Relaxed crystal structures

Sr2MnGaO5 (P4/nmm), relaxed in r2SCAN+U:
{"group": "P4/nmm", "origin": 2, "cell": {"a": 5.428, "c": 7.826}, "sites": [["Sr", "2a", 0.75, 0.25, 0], ["Sr", "2b", 0.75, 0.25, 0.5], ["Mn", "2c", 0.25, 0.25, 0.2554], ["Ga", "2c", 0.25, 0.25, 0.7635], ["O", "8j", 0.4998, 0.4998, 0.2831], ["O", "2c", 0.25, 0.25, 0.9983]]}

RbMnGa2O5 (Ama2), relaxed in r2SCAN+U:
{"group": "Ama2", "cell": {"a": 5.875, "b": 10.809, "c": 8.737}, "sites": [["Rb", "4b", 0.25, 0.8766, 0.337], ["Mn", "4a", 0, 0, -0.052], ["Ga", "4b", 0.25, 0.2279, 0.1512], ["Ga", "4b", 0.25, 0.7112, 0.0086], ["O", "4b", 0.25, 0.1118, -0.0213], ["O", "4b", 0.25, 0.8866, -0.0403], ["O", "4b", 0.25, 0.1323, 0.3229], ["O", "8c", -0.0026, 0.3184, 0.1238]]}

Sr2MnGaO5 (P4/mmm), relaxed in r2SCAN+U:
{"group": "P4/mmm", "cell": {"a": 5.587, "c": 3.669}, "sites": [["Sr", "2e", 0, 0.5, 0.5], ["Mn", "1c", 0.5, 0.5, 0], ["Ga", "1a", 0, 0, 0], ["O", "4j", 0.263, 0.263, 0], ["O", "1b", 0, 0, 0.5]]}

LiMnGa2O5 (C2/m), relaxed in r2SCAN+U:
{"group": "C2/m", "cell": {"a": 22.312, "b": 2.919, "c": 5.678, "beta": 96.13}, "sites": [["Li", "4i", 0.186, 0.5, 0.0969], ["Mn", "4i", 0.1955, 0.5, 0.5847], ["Ga", "4i", 0.0475, 0.5, 0.2679], ["Ga", "4i", 0.0903, 0, 0.7913], ["O", "4i", -0.0016, 0, 0.2465], ["O", "4i", 0.096, 0.5, 0.0238], ["O", "4i", 0.0935, 0.5, 0.5577], ["O", "4i", 0.1831, 0, 0.8082], ["O", "4i", 0.2038, 0, 0.3618]]}

CuMnGa2O5 (C2/m), relaxed in r2SCAN+U:
{"group": "C2/m", "cell": {"a": 22.875, "b": 2.969, "c": 5.694, "beta": 95.79}, "sites": [["Mn", "4i", 0.1868, 0.5, 0.1005], ["Cu", "4i", 0.1954, 0.5, 0.5873], ["Ga", "4i", 0.0452, 0.5, 0.2671], ["Ga", "4i", 0.088, 0, 0.7774], ["O", "4i", -0.0015, 0, 0.2447], ["O", "4i", 0.0924, 0.5, 0.0198], ["O", "4i", 0.0894, 0.5, 0.5558], ["O", "4i", 0.1788, 0, 0.8258], ["O", "4i", 0.2019, 0, 0.3471]]}

NaMnGa2O5 (C2/m), relaxed in r2SCAN+U:
{"group": "C2/m", "cell": {"a": 24.525, "b": 2.945, "c": 5.865, "beta": 110.27}, "sites": [["Na", "4i", 0.1937, 0.5, 0.3045], ["Mn", "4i", 0.1853, 0.5, 0.7846], ["Ga", "4i", 0.0466, 0.5, 0.3172], ["Ga", "4i", 0.0849, 0, 0.8811], ["O", "4i", -0.0003, 0, 0.2507], ["O", "4i", 0.0892, 0.5, 0.1102], ["O", "4i", 0.0895, 0.5, 0.649], ["O", "4i", 0.1727, 0, 0.9808], ["O", "4i", 0.2047, 0, 0.62]]}

KMnGa2O5 (C2/m), relaxed in r2SCAN+U:
{"group": "C2/m", "cell": {"a": 26.358, "b": 2.979, "c": 6.018, "beta": 106.17}, "sites": [["K", "4i", 0.1988, 0.5, 0.2649], ["Mn", "4i", 0.1654, 0.5, 0.7292], ["Ga", "4i", 0.0428, 0.5, 0.3036], ["Ga", "4i", 0.0753, 0, 0.8575], ["O", "4i", 0.0008, 0, 0.2538], ["O", "4i", 0.0789, 0.5, 0.0768], ["O", "4i", 0.0804, 0.5, 0.6176], ["O", "4i", 0.1529, 0, 0.9182], ["O", "4i", 0.1925, 0, 0.5965]]}

NaMnGa2O5 (P-1), relaxed in r2SCAN+U:
{"group": "P-1", "cell": {"a": 5.885, "b": 7.454, "c": 11.32, "alpha": 100.67, "beta": 104.98, "gamma": 101.31}, "sites": [["Na", "2i", 0.0076, 0.0277, 0.2509], ["Na", "2i", 0.4531, 0.8481, 0.7293], ["Mn", "2i", 0.2007, 0.1836, 0.5551], ["Mn", "2i", 0.2997, 0.8186, 0.4434], ["Ga", "2i", 0.0701, 0.8217, 0.9788], ["Ga", "2i", 0.1528, 0.4408, 0.8333], ["Ga", "2i", 0.3508, 0.5659, 0.1702], ["Ga", "2i", 0.427, 0.1751, 0.0161], ["O", "2i", 0.0284, 0.2636, 0.6704], ["O", "2i", 0.0639, 0.4165, 0.1667], ["O", "2i", 0.1267, 0.8826, 0.5621], ["O", "2i", 0.1617, 0.2772, 0.9341], ["O", "2i", 0.196, 0.0736, 0.1016], ["O", "2i", 0.3065, 0.9244, 0.8963], ["O", "2i", 0.3302, 0.7073, 0.0553], ["O", "2i", 0.3741, 0.1176, 0.4372], ["O", "2i", 0.4389, 0.5844, 0.8304], ["O", "2i", 0.4728, 0.7343, 0.3316]]}

LiMnGa2O5 (C2/m), relaxed in r2SCAN+U:
{"group": "C2/m", "cell": {"a": 22.903, "b": 2.931, "c": 5.765, "beta": 111.69}, "sites": [["Li", "4i", 0.1978, 0.5, 0.3122], ["Mn", "4i", 0.1979, 0.5, 0.7796], ["Ga", "4i", 0.0503, 0.5, 0.3203], ["Ga", "4i", 0.0927, 0, 0.8925], ["O", "4i", -0.0005, 0, 0.2439], ["O", "4i", 0.0997, 0.5, 0.1276], ["O", "4i", 0.095, 0.5, 0.6615], ["O", "4i", 0.1899, 0, 0.9982], ["O", "4i", 0.2064, 0, 0.5811]]}
